Relaxed structures: P4/nmm TmOI(001) on C2/c Ta2O5(110)

5 cells of TmOI(001) on 2 of Ta2O5(110), with [110] along [001]; the film is strained by +1.7% and −2.9% in the plane and +0.9% along its normal. The learned potential PET-MAD placed the film on the substrate, for up to three pairs of terminations. DFT then relaxed up to 6 Å on each side of the interface, with the rest of the substrate held and the rest of the film rigid, and the same atoms of each slab alone.

The interface (20 I, 100 O, 32 Ta and 20 Tm atoms), relaxed in r2SCAN+rVV10:
172
Lattice="5.5109 0 0 2.3409 13.3096 0 0 0 50.4" pbc="T T F"
O 6.576 6.513 7.489
O 4.991 13.168 7.489
O 2.091 3.45 7.622
O 6.016 10.105 7.622
Ta 2.144 1.623 8.136
Ta 6.07 8.278 8.136
O 5.141 3.926 8.543
O 3.556 10.581 8.543
O 0.434 1.407 8.642
O 4.36 8.062 8.642
Ta 1.289 5.003 8.732
Ta 5.215 11.658 8.732
O 3.337 1.763 9.499
O 1.752 8.418 9.499
O 2.851 5.627 9.579
O 6.777 12.282 9.579
Ta 4.984 2.69 9.965
Ta 3.399 9.345 9.965
O 5.647 5.959 10.055
O 4.062 12.613 10.055
O 1.294 3.523 10.391
O 5.22 10.177 10.391
O 4.011 3.858 11.125
Ta 4.089 6.007 11.1
O 2.426 10.512 11.125
Ta 2.504 12.662 11.1
O 5.396 1.186 11.203
O 3.811 7.841 11.203
O 2.562 1.565 12.123
O 6.488 8.22 12.123
Ta 2.196 3.437 12.169
O 2.304 5.546 12.221
Ta 6.122 10.092 12.169
O 6.23 12.2 12.221
O 5.046 5.787 12.901
O 3.461 12.442 12.901
O 0.659 3.413 13.161
O 4.585 10.068 13.161
Ta 2.908 0.199 13.387
Ta 1.323 6.854 13.387
O 3.414 3.611 13.67
O 1.829 10.266 13.67
O 4.437 0.906 14.139
O 2.852 7.561 14.139
Ta 4.943 4.319 14.423
Ta 3.358 10.973 14.423
O 1.682 1.105 14.648
O 5.608 7.76 14.648
O 1.221 5.385 14.908
O 5.146 12.04 14.908
O 3.976 5.638 15.556
O 2.391 12.293 15.556
Ta 5.664 1.094 15.681
O 5.304 2.971 15.73
Ta 4.079 7.749 15.681
O 3.719 9.626 15.73
O 2.548 3.305 16.586
Ta 2.188 5.182 16.635
O 6.474 9.96 16.586
Ta 6.114 11.837 16.635
O 3.876 0.638 16.76
O 2.291 7.293 16.76
O 1.12 0.891 17.408
O 5.046 7.546 17.408
O 6.17 5.171 17.668
O 4.585 11.826 17.668
Ta 2.908 1.957 17.894
Ta 6.834 8.612 17.894
O 3.414 5.37 18.177
O 7.34 12.024 18.177
O 4.437 2.665 18.646
O 2.852 9.319 18.646
Ta 4.943 6.077 18.93
Ta 3.358 12.732 18.93
O 1.682 2.863 19.155
O 5.608 9.518 19.155
O 2.806 0.489 19.415
O 6.731 7.144 19.415
O 5.548 0.737 20.09
O 3.969 7.392 20.078
Ta 5.654 2.848 20.157
O 5.287 4.721 20.218
Ta 4.071 9.507 20.153
O 3.705 11.38 20.216
O 2.467 5.063 21.15
O 6.396 11.736 21.146
Ta 3.774 0.264 21.205
O 3.842 2.428 21.219
Ta 2.198 6.907 21.189
O 2.271 9.079 21.206
O 1.043 2.729 21.929
O 4.989 9.401 21.909
O 6.153 6.981 22.212
O 2.224 0.322 22.251
Ta 2.837 3.559 22.385
Ta 6.798 10.223 22.371
O 5.006 0.608 22.731
O 3.422 7.252 22.699
O 2.916 11.146 22.931
O 4.471 4.465 22.97
Ta 4.983 7.887 23.544
Ta 1.051 1.22 23.597
O 1.787 4.796 23.737
O 5.764 11.465 23.722
O 2.696 2.33 23.822
O 6.642 8.993 23.798
Ta 4.098 11.224 24.317
Ta 5.636 4.572 24.36
O 5.736 2.694 24.739
O 4.141 9.339 24.653
O 5.21 6.457 24.803
O 3.635 13.066 24.853
I 2.188 2.441 27.545
I 4.885 5.003 27.499
I 2.006 7.783 27.459
I 4.63 10.562 27.499
I 7.299 13.139 27.555
Tm 4.916 2.441 29.424
Tm 2.071 5.102 29.4
Tm 4.749 7.79 29.371
Tm 1.914 10.479 29.398
Tm 4.587 13.136 29.425
O 6.161 6.455 30.421
O 3.338 9.123 30.42
O 0.825 1.135 30.489
O 3.58 1.135 30.535
O 0.74 3.799 30.505
O 3.5 3.801 30.461
O 3.42 6.456 30.455
O 6.08 9.123 30.454
O 3.248 11.78 30.504
O 6.001 11.778 30.467
Tm 4.832 5.131 31.537
Tm 1.994 7.79 31.497
Tm 4.666 10.448 31.537
Tm 2.161 2.472 31.559
Tm 7.34 13.108 31.561
I 4.916 2.466 33.429
I 2.077 5.128 33.429
I 4.75 7.79 33.429
I 1.912 10.451 33.429
I 4.584 13.113 33.429
I 2.158 2.466 36.704
I 4.831 5.128 36.704
I 1.992 7.79 36.704
I 4.665 10.452 36.704
I 7.338 13.114 36.704
Tm 4.913 2.467 38.605
Tm 2.075 5.129 38.605
Tm 4.748 7.791 38.605
Tm 1.909 10.453 38.605
Tm 4.582 13.115 38.605
O 0.824 1.138 39.706
O 3.58 1.135 39.746
O 0.742 3.797 39.746
O 3.496 3.8 39.706
O 3.415 6.459 39.746
O 6.169 6.462 39.706
O 3.331 9.123 39.706
O 6.087 9.121 39.746
O 3.249 11.783 39.746
O 6.003 11.785 39.706
Tm 2.163 2.469 40.85
Tm 4.835 5.131 40.85
Tm 1.997 7.793 40.85
Tm 4.669 10.455 40.85
Tm 7.342 13.117 40.85
I 4.918 2.467 42.776
I 2.08 5.129 42.776
I 4.753 7.791 42.776
I 1.914 10.453 42.776
I 4.587 13.115 42.776

The strained slab of P4/nmm TmOI(001) alone (20 I, 20 O and 20 Tm atoms), relaxed in r2SCAN+rVV10:
60
Lattice="5.5109 0 0 2.3409 13.3096 0 0 0 28.8" pbc="T T F"
I 2.158 2.471 6.84
I 4.83 5.133 6.84
I 1.992 7.795 6.84
I 4.664 10.457 6.84
I 7.337 13.119 6.84
Tm 4.913 2.472 8.739
Tm 2.074 5.134 8.739
Tm 4.747 7.796 8.739
Tm 1.908 10.458 8.739
Tm 4.581 13.12 8.739
O 0.821 1.141 9.786
O 3.577 1.141 9.825
O 0.738 3.803 9.825
O 3.494 3.803 9.786
O 3.411 6.465 9.825
O 6.166 6.465 9.786
O 3.328 9.127 9.786
O 6.083 9.127 9.825
O 3.245 11.789 9.825
O 6 11.789 9.786
Tm 2.157 2.472 10.874
Tm 4.83 5.134 10.874
Tm 1.991 7.796 10.874
Tm 4.664 10.458 10.874
Tm 7.336 13.12 10.874
I 4.913 2.471 12.773
I 2.075 5.133 12.773
I 4.747 7.795 12.773
I 1.909 10.457 12.773
I 4.581 13.119 12.773
I 2.155 2.472 16.048
I 4.828 5.133 16.048
I 1.99 7.795 16.048
I 4.662 10.457 16.048
I 7.335 13.119 16.048
Tm 4.91 2.473 17.949
Tm 2.072 5.135 17.949
Tm 4.745 7.796 17.949
Tm 1.906 10.458 17.949
Tm 4.579 13.12 17.949
O 0.821 1.143 19.05
O 3.493 3.805 19.05
O 6.166 6.467 19.05
O 3.328 9.129 19.05
O 6 11.791 19.05
O 3.578 1.141 19.09
O 0.739 3.803 19.09
O 3.412 6.465 19.09
O 6.084 9.127 19.09
O 3.246 11.789 19.09
Tm 2.16 2.474 20.195
Tm 4.832 5.136 20.195
Tm 1.994 7.798 20.195
Tm 4.666 10.46 20.195
Tm 7.339 13.122 20.195
I 4.915 2.473 22.12
I 2.077 5.134 22.12
I 4.75 7.796 22.12
I 1.911 10.458 22.12
I 4.584 13.12 22.12
